Relaxed surfaces of Hf3ZrO (P-1)

Miller indices refer to the conventional cell with roughly a = 6.4 Å, b = 5.6 Å, c = 6.1 Å, alpha = 90.0°, beta = 122.1°, gamma = 90.0°. A slab's termination, or an adsorbate's site, needn't be the most stable one. Unless it was free, the lattice is the bulk crystal's, which may come from another functional.

A (001) slab (36 Hf, 12 O and 12 Zr atoms), relaxed in r2SCAN:
60
Lattice="6.4044 0 0 0.0679 11.2928 0 0 0 30.3156" pbc="T T F"
O 6.385 0.007 7.829
Hf 0.145 9.483 8.71
Hf 4.805 0.919 8.822
Hf 1.521 0.993 8.802
Zr 3.252 3.772 8.759
Hf 6.414 3.824 8.841
Hf 1.642 6.574 8.885
Hf 4.794 6.579 8.921
Zr 3.322 9.3 8.862
O 1.619 2.827 10.063
O 1.618 8.471 10.082
Hf 1.698 10.355 11.231
Hf 3.133 1.865 11.345
Zr 6.358 1.918 11.306
Hf 1.663 4.689 11.26
Hf 4.821 4.737 11.308
Zr 6.385 7.563 11.312
Hf 4.867 10.388 11.269
Hf 3.135 7.497 11.392
O 3.199 5.629 12.622
O 3.246 11.278 12.589
Hf 3.225 3.754 13.844
Hf 3.268 9.414 13.834
Hf 1.527 0.868 13.887
Hf 4.71 0.933 13.928
Zr 0.023 3.701 13.891
Hf 1.551 6.502 13.928
Zr 0.063 9.324 13.856
Hf 4.735 6.57 13.966
O 4.756 2.791 15.158
O 4.79 8.437 15.158
Hf 4.845 10.304 16.349
Zr 3.085 1.881 16.424
Hf 4.802 4.648 16.387
Hf 1.582 4.713 16.428
Hf 1.626 10.372 16.387
Hf 6.287 1.828 16.472
Hf 6.313 7.46 16.482
Zr 3.114 7.55 16.459
O 6.335 5.597 17.727
O 6.382 11.246 17.693
Hf 6.446 9.377 18.924
Hf 4.692 0.844 19.008
Zr 3.155 3.663 19.01
Hf 6.379 3.716 18.971
Hf 4.713 6.486 19.046
Zr 3.195 9.312 19.003
Hf 1.445 0.892 19.055
Hf 1.478 6.519 19.084
O 1.558 8.404 20.234
O 1.49 2.754 20.253
Hf 1.534 10.3 21.431
Hf 4.787 10.295 21.394
Hf 3.099 1.757 21.474
Hf 1.587 4.588 21.514
Hf 4.708 4.662 21.493
Zr 6.259 7.574 21.454
Zr 6.261 1.81 21.557
Hf 3.031 7.392 21.606
O 3.128 5.575 22.486

A (001) slab (18 Hf, 6 O and 6 Zr atoms), relaxed in r2SCAN with the first 10 atoms held:
30
Lattice="5.6465 0 0 -0.0385 6.4042 0 0 0 29.0976" pbc="T T F"
O 0.003 3.16 12.605
Hf 1.874 3.212 13.823
Zr 1.964 0.007 13.87
Hf 4.784 1.511 13.899
Hf 4.689 4.696 13.937
O 2.827 4.739 15.158
Hf 0.909 1.564 16.416
Zr 3.729 3.068 16.445
Hf 0.966 4.783 16.378
Hf 3.78 6.266 16.492
O 5.607 6.372 7.829
Hf 1.788 0.059 8.754
Hf 4.663 1.513 8.786
Zr 1.928 3.237 8.845
Hf 4.688 4.787 8.825
O 2.821 1.574 10.078
Hf 0.945 1.617 11.254
Hf 0.88 4.789 11.281
Zr 3.705 6.335 11.304
Hf 3.784 3.1 11.359
O 0.009 6.308 17.72
Zr 1.97 3.135 19.005
Hf 4.776 4.679 19.037
Hf 1.882 6.377 18.961
Hf 4.752 1.432 19.085
O 2.887 1.494 20.257
Hf 0.997 1.498 21.432
Hf 0.96 4.703 21.412
Hf 3.824 3.071 21.529
Zr 3.74 6.235 21.541

A (10-1) slab (18 Hf, 6 O and 6 Zr atoms), relaxed in r2SCAN with the first 10 atoms held:
30
Lattice="5.6465 0 0 0.0027 6.0039 0 0 0 29.8593" pbc="T T F"
Hf 4.727 4.575 12.946
Hf 3.816 1.57 12.955
O 0.041 2.634 13.551
O 2.866 5.635 13.551
Hf 1.913 3.697 14.147
Hf 1.002 0.692 14.156
Hf 4.823 2.866 15.634
Zr 3.767 5.851 15.65
Zr 2.003 2.05 16.898
Hf 0.947 5.034 16.914
Hf 4.618 1.95 7.686
Hf 3.836 4.956 7.711
O 2.844 3.044 8.046
O 5.615 0.043 8.064
Hf 1.853 1.031 8.625
Hf 0.957 4.025 8.615
Hf 4.776 0.246 10.247
Zr 3.732 3.228 10.248
Hf 0.9 2.406 11.449
Zr 1.98 5.427 11.427
Hf 4.763 1.208 18.418
Hf 3.863 4.204 18.405
O 2.916 2.269 18.981
O 0.076 5.265 18.981
Hf 1.967 0.312 19.587
Hf 1.037 3.315 19.584
Zr 3.678 2.479 21.131
Hf 4.926 5.471 21.075
Hf 0.951 1.672 22.122
Zr 1.996 4.696 22.208

A (010) slab (36 Hf, 12 O and 12 Zr atoms), relaxed in r2SCAN:
60
Lattice="6.4044 0 0 -0.0852 10.2105 0 0 0 31.9391" pbc="T T F"
O 1.584 2.301 7.694
Zr 3.25 1.255 8.424
Hf 0.079 1.252 8.545
Zr 0.02 6.373 8.552
Hf 3.135 6.423 8.553
Hf 1.7 3.792 9.182
Hf 4.785 8.858 9.417
Hf 4.84 3.805 9.542
Hf 1.593 8.93 9.51
O 3.187 5.117 10.322
O -0.053 10.203 10.329
Hf 4.761 1.248 11.229
Hf 1.541 6.376 11.235
Hf 1.543 1.348 11.303
Hf 4.726 6.421 11.3
Zr 6.326 3.838 12.249
Hf 3.119 3.874 12.186
Zr 3.103 8.931 12.243
Hf 6.304 8.962 12.197
O 1.593 2.547 13.152
O 4.764 7.641 13.16
Zr 3.263 1.251 14.046
Hf 0.069 1.208 14.107
Hf 3.235 6.31 14.11
Zr 0.029 6.351 14.051
Hf 1.648 3.761 15.008
Hf 4.813 8.864 15.01
Hf 4.831 3.79 15.082
Hf 1.591 8.899 15.082
O 3.194 5.081 15.97
O -0.051 10.186 15.97
Hf 1.574 1.299 16.929
Hf 4.796 1.264 16.857
Hf 1.556 6.373 16.857
Hf 4.739 6.401 16.931
Hf 3.152 3.852 17.829
Hf 6.318 8.955 17.832
Zr 6.358 3.812 17.888
Zr 3.124 8.912 17.893
O 1.623 2.522 18.779
O 4.794 7.616 18.787
Hf 0.084 1.2 19.742
Zr 3.284 1.232 19.696
Zr 0.061 6.324 19.691
Hf 3.268 6.289 19.753
Hf 1.661 3.742 20.639
Hf 4.844 8.815 20.636
Hf 4.846 3.786 20.704
Hf 1.626 8.915 20.71
O 3.2 5.045 21.617
O -0.049 10.17 21.61
Hf 4.794 1.232 22.43
Hf 1.547 6.358 22.397
Hf 1.602 1.304 22.522
Hf 4.687 6.37 22.757
Hf 3.252 3.739 23.386
Zr 6.367 3.79 23.387
Hf 6.308 8.911 23.394
Zr 3.137 8.908 23.515
O 4.803 7.861 24.245

A (-111) slab (36 Hf, 12 O and 12 Zr atoms), relaxed in r2SCAN:
60
Lattice="8.2468 0 0 -3.8309 11.3802 0 0 0 26.8025" pbc="T T F"
O -0.011 0.093 7.793
Zr 1.782 3.492 7.889
Zr -0.12 9.153 7.882
Hf 1.905 0.414 8.44
Hf -0.051 6.025 8.531
Hf 7.349 1.742 8.63
Hf 5.527 7.458 8.758
Hf 3.778 10.06 9.161
O 5.405 2.2 9.405
Hf 5.754 4.454 9.405
O 3.473 7.867 9.401
Hf 2.921 5.688 9.657
Hf 1.035 11.359 9.686
Hf 3.39 2.668 10.272
Hf 1.443 8.345 10.278
Hf -1.475 9.646 10.509
Hf 0.474 3.892 10.552
Zr 0.687 0.82 11.289
Zr -1.221 6.536 11.28
O 2.489 4.391 11.448
O 0.572 10.076 11.448
Zr 6.205 2.243 11.598
Zr 4.28 7.945 11.598
Hf 4.519 4.844 12.274
Hf 2.614 10.52 12.287
Hf 3.549 0.46 12.547
Hf 1.622 6.154 12.532
Hf 1.965 3.084 13.153
Hf 0.057 8.778 13.161
O 1.532 0.903 13.401
O -0.383 6.593 13.401
Hf -0.823 4.408 13.641
Hf -2.732 10.103 13.65
Hf 7.762 1.347 14.256
Hf 5.858 7.033 14.27
Hf 4.867 2.667 14.516
Hf 2.962 8.343 14.528
Zr 3.2 5.241 15.204
Zr 1.276 10.943 15.204
O 6.908 3.111 15.355
O 4.991 8.795 15.354
Zr 2.378 0.987 15.514
Zr 0.455 6.651 15.522
Hf 0.709 3.54 16.294
Hf -1.241 9.294 16.251
Hf 6.038 4.841 16.525
Hf 4.091 10.519 16.53
Hf 6.446 1.828 17.116
Hf 4.559 7.499 17.146
O 4.007 5.32 17.402
Hf 1.726 8.733 17.397
O 2.075 10.986 17.397
Hf 3.703 3.127 17.642
Hf 1.953 5.728 18.045
Hf 3.963 0.064 18.173
Hf -0.715 7.162 18.272
Hf 1.159 1.392 18.362
Zr -0.647 4.033 18.921
Zr -2.549 9.694 18.913
O 3.075 1.713 19.009

A (100) slab (18 Hf, 6 O and 6 Zr atoms), relaxed in r2SCAN with the first 10 atoms held:
30
Lattice="5.6465 0 0 -0.0412 6.049 0 0 0 29.9304" pbc="T T F"
Hf 4.743 1.459 12.905
Hf 3.736 4.435 12.905
O 5.608 3.435 13.603
Hf 1.833 2.435 14.301
Hf 0.827 5.412 14.3
Zr 3.688 0.145 15.585
Hf 4.647 3.135 15.614
O 2.786 2.128 16.305
Hf 0.925 1.121 16.997
Zr 1.885 4.112 17.025
Hf 3.775 1.037 7.74
Hf 4.648 4.108 7.698
O 5.594 6.001 8.125
Hf 0.809 1.952 8.893
Hf 1.878 5.072 8.851
Zr 3.699 2.729 10.22
Hf 4.652 5.716 10.233
O 2.766 4.737 10.903
Zr 1.903 0.69 11.606
Hf 0.933 3.736 11.577
Hf 3.756 1.827 18.318
Hf 4.689 4.879 18.332
O 5.597 0.829 19.005
Hf 0.848 2.822 19.674
Hf 1.811 5.914 19.685
Zr 3.594 3.591 21.006
Hf 4.699 0.482 21.055
O 2.752 5.617 21.771
Hf 0.916 4.534 22.152
Zr 1.793 1.469 22.254

A (011) slab (18 Hf, 6 O and 6 Zr atoms), relaxed in r2SCAN with the first 10 atoms held:
30
Lattice="6.4044 0 0 3.1935 7.5961 0 0 0 25.202" pbc="T T F"
Hf 4.761 1.518 11.295
Hf 1.542 1.6 11.318
O 0 0 11.665
O 1.597 3.798 11.665
Hf 8.056 5.996 12.012
Hf 4.837 6.079 12.035
Zr 3.274 3.593 13.218
Hf 6.48 3.613 13.3
Hf 6.363 0.568 13.825
Zr 3.165 0.588 13.907
Hf 4.639 5.139 7.616
O 3.202 3.37 7.754
Hf 7.978 4.866 7.772
O 4.75 7.162 7.953
Hf 1.736 1.698 8.187
Hf 4.849 1.99 8.365
Zr 6.439 7.071 9.421
Hf 3.203 7.078 9.48
Hf 3.154 4.007 10.079
Zr 6.328 3.991 10.072
Hf 4.851 5.733 15.147
Hf 8.024 5.728 15.134
O 6.453 4.153 15.393
O 4.881 0.349 15.481
Hf 4.872 2.595 15.809
Hf 1.676 2.596 15.889
Zr 0.124 0.149 16.984
Hf 3.321 0.101 16.987
Zr 3.235 4.626 17.512
Hf 6.446 4.625 17.507

A (11-1) slab (36 Hf, 12 O and 12 Zr atoms), relaxed in r2SCAN:
60
Lattice="8.303 0 0 -3.8122 11.3865 0 0 0 26.7161" pbc="T T F"
O 5.462 2.129 7.766
Hf 1.666 4.464 7.911
Hf -0.27 10.151 7.915
Zr 3.499 1.77 8.414
Zr 1.649 7.559 8.481
Hf 6.313 0.48 8.623
Hf 4.314 6.144 8.738
Hf 6.077 3.519 9.128
O 8.246 0.014 9.42
O 6.359 5.724 9.406
Hf 4.119 9.134 9.393
Hf -1.364 7.906 9.627
Hf 0.511 2.231 9.661
Hf 0.106 5.24 10.288
Hf -1.83 10.921 10.299
Zr 3.051 3.95 10.483
Zr 1.109 9.7 10.516
Hf 4.714 1.352 11.261
Hf 2.806 7.021 11.258
O 0.984 3.495 11.428
O -0.925 9.182 11.43
Hf 5.557 5.651 11.549
Hf 3.639 11.346 11.554
Zr 7.223 3.038 12.26
Zr 5.324 8.718 12.257
Hf 1.849 1.74 12.508
Hf -0.048 7.427 12.493
Hf 1.51 4.793 13.134
Hf -0.388 10.49 13.125
O 3.868 1.292 13.358
O 1.962 6.986 13.358
Hf 4.311 3.481 13.591
Hf 2.413 9.179 13.582
Hf 5.887 0.845 14.208
Hf 3.972 6.544 14.223
Zr -1.4 5.254 14.459
Zr -3.299 10.933 14.456
Hf 0.284 2.625 15.163
Hf -1.633 8.32 15.167
O 4.849 4.79 15.286
O 2.939 10.476 15.288
Hf 3.022 1.233 15.455
Hf 1.118 6.95 15.458
Zr 2.815 4.271 16.2
Zr 0.873 10.021 16.233
Hf 5.754 3.05 16.418
Hf 3.818 8.731 16.428
Hf 7.225 0.353 17.055
Hf 5.288 6.066 17.089
O -0.51 2.571 17.296
Hf -0.195 4.837 17.323
O -2.435 8.247 17.31
Hf -2.153 10.452 17.588
Hf -0.39 7.827 17.979
Hf 1.423 2.105 18.093
Zr 2.275 6.412 18.235
Zr 4.237 0.814 18.302
Hf 4.194 3.82 18.801
Hf 2.258 9.507 18.805
O 2.274 0.455 18.95

A (211) slab (36 Hf, 12 O and 12 Zr atoms), relaxed in r2SCAN:
60
Lattice="8.2468 0 0 3.0645 11.9399 0 0 0 25.0214" pbc="T T F"
Hf 4.371 5.434 7.632
Hf 5.792 2.408 7.656
Zr 3.148 8.417 7.748
O 4.071 10.509 7.695
Hf 10.159 11.36 7.752
O 2.485 4.545 7.959
Hf 8.808 3.583 8.104
Zr 1.717 0.674 8.188
Hf 7.351 6.656 8.223
Hf 5.999 9.583 8.187
Zr 4.49 0.12 9.403
Hf 3.352 3.142 9.365
Hf 1.85 6.048 9.361
Hf 8.97 9.134 9.377
O 5.37 2.253 9.748
O 6.854 8.227 9.664
Hf 7.398 1.338 9.984
Zr 6.229 4.395 9.954
Hf 4.814 7.276 9.996
Hf 3.655 10.445 10.022
Hf 6.389 9.735 11.247
Hf 2.041 0.959 11.282
Zr 8.908 3.861 11.331
Hf 7.739 6.897 11.263
O 0.022 0.009 11.585
O 9.755 5.972 11.574
Hf 4.967 2.185 11.907
Hf 3.505 5.048 11.881
Zr 2.369 8.091 11.855
Hf 9.315 10.97 11.863
Hf 7.689 1.509 13.115
Hf 3.968 10.585 13.14
Hf 6.405 4.663 13.159
Zr 5.105 7.542 13.166
O 4.387 3.684 13.437
O 5.965 9.661 13.448
Hf 2.368 2.734 13.74
Zr 6.812 11.772 13.69
Hf 9.332 5.898 13.774
Hf 7.981 8.736 13.758
Hf 5.258 2.355 15.037
Hf 3.819 5.188 14.999
Hf 2.66 8.357 15.025
Zr 9.491 11.237 15.067
O 7.286 1.44 15.273
O 8.866 7.406 15.358
Zr 8.166 3.573 15.618
Hf 6.751 6.499 15.644
Hf 1.057 0.551 15.656
Hf 5.623 9.584 15.661
Zr 2.692 3.019 16.833
Hf 9.722 6.05 16.834
Hf 8.369 8.977 16.799
Hf 3.847 0.11 16.918
O 4.988 11.088 17.062
Hf 5.561 4.273 17.27
O 3.403 5.124 17.327
Zr 4.325 7.216 17.273
Hf 6.864 1.285 17.366
Hf 3.103 10.199 17.389

A (1-10) slab (18 Hf, 6 O and 6 Zr atoms), relaxed in r2SCAN with the first 12 atoms held:
30
Lattice="6.0491 0 0 -2.6523 7.8055 0 0 0 26.3833" pbc="T T F"
Zr 0.12 7.777 11.063
Hf 2.423 5.561 11.41
Hf -0.643 4.849 12.093
O 3.435 3.732 12.198
O 2.109 7.635 12.198
Hf 1.465 2.615 12.303
Hf 4.448 1.903 12.986
Zr -1.951 7.493 13.332
Hf 1.115 6.766 13.99
Hf 3.142 4.43 14.315
Zr 0.158 3.703 14.973
Hf 2.461 1.487 15.32
Hf 5.002 1.912 7.701
O 3.365 7.805 8.171
Hf 1.953 1.015 8.312
O -1.231 3.865 8.343
Hf 1.421 6.777 8.513
Hf -1.649 5.893 8.971
Zr 0.74 3.797 9.377
Hf 3.771 3.057 10.107
Hf 5.766 0.704 10.418
Hf 5.461 0.77 16.004
O 2.136 3.573 16.138
O 0.798 7.444 16.106
Hf -1.159 6.312 16.188
Hf 1.874 5.676 16.872
Zr 4.072 3.425 17.234
Hf 1.104 2.583 17.825
Hf 3.204 0.512 18.103
Zr -2.38 7.338 18.654

A (01-1) slab (18 Hf, 6 O and 6 Zr atoms), relaxed in r2SCAN with the first 10 atoms held:
30
Lattice="6.4044 0 0 3.1256 7.6283 0 0 0 25.1497" pbc="T T F"
Hf 3.201 5.639 11.291
Zr 6.399 5.723 11.279
O 3.16 3.433 11.639
O 4.722 7.247 11.639
Zr 6.324 1.143 11.999
Hf 3.118 1.227 11.987
Hf 1.516 3.649 13.186
Hf 4.702 3.617 13.266
Hf 4.777 6.681 13.791
Hf 7.963 6.65 13.871
Hf 6.498 2.106 7.622
Zr 3.2 2.399 7.707
O 7.914 3.873 7.762
O 6.37 0.074 7.976
Hf 2.918 5.559 8.2
Zr 6.2 5.237 8.34
Hf 4.724 0.189 9.417
Hf 1.558 0.164 9.476
Hf 1.593 3.22 10.045
Hf 4.797 3.207 10.052
Hf 3.193 1.49 15.061
Zr 6.363 1.487 15.107
O 4.742 3.078 15.359
O 6.277 6.9 15.43
Zr 3.08 4.645 15.849
Hf 6.301 4.649 15.773
Hf 4.659 7.108 16.905
Hf 7.829 7.156 16.964
Hf 1.57 2.533 17.418
Hf 4.703 2.599 17.464

A (10-1) slab (54 Hf, 18 O and 18 Zr atoms), relaxed in r2SCAN:
90
Lattice="6.0039 0 0 -0.0076 16.9395 0 0 0 32.6165" pbc="T T F"
Hf 3.595 0.96 7.847
Zr 0.583 1.827 7.751
Zr 2.716 3.666 8.891
Hf 5.759 4.616 8.931
Zr 2.765 15.076 8.853
Hf 5.73 16.081 8.936
Hf 1.921 6.526 10.291
Hf 4.936 7.399 10.348
Hf 1.938 12.357 10.34
Hf 4.934 13.249 10.298
Hf 1.926 0.944 10.36
Hf 4.931 1.906 10.371
O 3.019 8.411 10.624
O 0.025 11.347 10.64
O 5.998 5.616 10.913
O 2.995 14.145 10.899
O 5.98 -0.001 10.985
O 2.967 2.828 10.995
Hf 1.052 9.441 11.226
Hf 4.05 10.319 11.217
Hf 1.042 3.757 11.547
Hf 4.033 16.002 11.524
Hf 4.044 4.68 11.566
Hf 1.045 15.072 11.56
Zr 3.193 7.579 12.892
Hf 0.205 12.149 12.884
Hf 0.265 6.506 12.951
Zr 3.252 13.216 12.954
Hf 0.217 0.853 13.055
Zr 3.208 1.924 13.068
Zr 5.435 9.302 14.051
Hf 2.417 10.415 14.065
Zr 5.426 3.671 14.283
Hf 2.38 4.715 14.291
Zr 5.391 15.003 14.27
Hf 2.402 16.045 14.294
Hf 4.581 6.562 15.643
Hf 1.563 7.472 15.661
Hf 4.569 12.221 15.654
Hf 1.575 13.131 15.653
Hf 4.563 0.923 15.827
Hf 1.559 1.824 15.832
O 5.635 8.443 16.21
O 2.634 11.244 16.21
O 2.631 5.606 16.308
O 5.629 14.076 16.308
O 5.631 2.77 16.407
O 2.621 16.909 16.406
Hf 3.703 9.389 16.784
Hf 0.7 10.29 16.789
Hf 3.699 3.741 16.956
Hf 0.681 4.651 16.973
Hf 3.679 15.022 16.964
Hf 0.686 15.931 16.962
Hf 2.882 6.498 18.326
Zr 5.84 7.542 18.333
Hf 2.853 12.107 18.322
Zr 5.867 13.149 18.347
Hf 2.845 0.798 18.552
Zr 5.83 1.911 18.565
Zr 2.054 9.289 19.549
Hf 5.045 10.36 19.562
Zr 2.069 3.634 19.724
Hf 4.997 4.707 19.665
Zr 2.002 14.936 19.662
Hf 5.049 16.003 19.732
Hf 1.218 6.533 21.05
Hf 4.22 7.456 21.07
Hf 1.221 12.15 21.093
Hf 4.209 13.081 21.056
Hf 1.212 0.894 21.399
Hf 4.21 1.772 21.39
O 2.295 8.385 21.621
O 5.286 11.214 21.631
O 5.268 5.597 21.704
O 2.26 14.008 21.717
O 2.243 2.802 21.993
O 5.229 16.805 21.976
Hf 0.331 9.307 22.246
Hf 0.326 3.814 22.269
Hf 3.341 4.687 22.326
Hf 3.336 10.269 22.256
Hf 0.321 14.904 22.318
Hf 3.316 15.795 22.276
Hf 5.507 6.597 23.686
Zr 2.546 7.547 23.725
Hf 5.528 12.071 23.681
Zr 2.49 13.077 23.763
Hf 1.667 10.253 24.77
Zr 4.679 9.386 24.866
